Relaxed structures: Im-3m Fe(110) on Fm-3m Fe3Al(110)

4 cells of Fe(110) on 1 of Fe3Al(110), with [1-10] along [1-10]; the film is strained by +0.8% and +0.8% in the plane and −0.9% along its normal. The learned potential PET-MAD placed the film on the substrate, for up to three pairs of terminations. DFT then relaxed up to 6 Å on each side of the interface, with the rest of the substrate held and the rest of the film rigid, and the same atoms of each slab alone.

The interface (Al6Fe42), relaxed in r2SCAN+rVV10:
48
Lattice="4.0691 0 0 0 5.7546 0 0 0 35.84" pbc="T T F"
Al 2.035 0 6.842
Fe 0 1.439 6.842
Fe 2.035 2.877 6.842
Fe 0 4.316 6.842
Fe 0 0 8.877
Fe 2.035 1.439 8.877
Al 0 2.877 8.877
Fe 2.035 4.316 8.877
Al 2.035 0 10.911
Fe 0 1.439 10.911
Fe 2.035 2.877 10.911
Fe 0 4.316 10.911
Fe 4.067 0 12.946
Al 4.067 2.877 12.932
Fe 2.033 1.438 12.951
Fe 2.033 4.316 12.951
Fe 4.065 1.447 14.963
Fe 2.031 2.877 14.982
Fe 4.065 4.306 14.963
Al 2.031 5.754 14.984
Al 4.064 2.876 17.001
Fe 4.064 5.753 16.953
Fe 2.029 1.398 17.055
Fe 2.029 4.354 17.055
Fe 4.063 1.417 19.036
Fe 2.029 2.876 18.966
Fe 4.063 4.335 19.035
Fe 2.029 5.753 19.014
Fe 2.028 1.444 21.006
Fe 4.062 2.876 21.014
Fe 2.028 4.308 21.006
Fe 4.062 5.753 21.039
Fe 4.062 1.44 23.01
Fe 2.027 2.876 23.018
Fe 4.062 4.312 23.01
Fe 2.027 5.753 23.017
Fe 2.028 1.438 25.014
Fe 4.062 2.876 25.014
Fe 2.028 4.315 25.014
Fe 4.062 5.753 25.014
Fe 4.062 1.438 27.015
Fe 2.028 2.876 27.015
Fe 4.062 4.315 27.015
Fe 2.028 5.753 27.015
Fe 2.028 1.438 29.017
Fe 4.062 2.876 29.017
Fe 2.028 4.315 29.017
Fe 4.062 5.753 29.017

The strained slab of Im-3m Fe(110) alone (Fe24), relaxed in r2SCAN+rVV10:
24
Lattice="4.0691 0 0 0 5.7546 0 0 0 23.04" pbc="T T F"
Fe 2.034 0.002 6.525
Fe 4.069 1.441 6.525
Fe 2.034 2.88 6.525
Fe 4.069 4.318 6.525
Fe 4.069 0.002 8.509
Fe 2.034 1.441 8.509
Fe 4.069 2.88 8.509
Fe 2.034 4.318 8.509
Fe 2.034 0.002 10.518
Fe 4.069 1.441 10.518
Fe 2.034 2.88 10.518
Fe 0 4.318 10.518
Fe 0 0.002 12.521
Fe 2.034 1.441 12.521
Fe 0 2.88 12.521
Fe 2.034 4.318 12.521
Fe 2.034 0.002 14.522
Fe 0 1.441 14.522
Fe 2.034 2.88 14.522
Fe 0 4.318 14.522
Fe 0 0.002 16.523
Fe 2.034 1.441 16.523
Fe 0 2.88 16.523
Fe 2.034 4.318 16.523
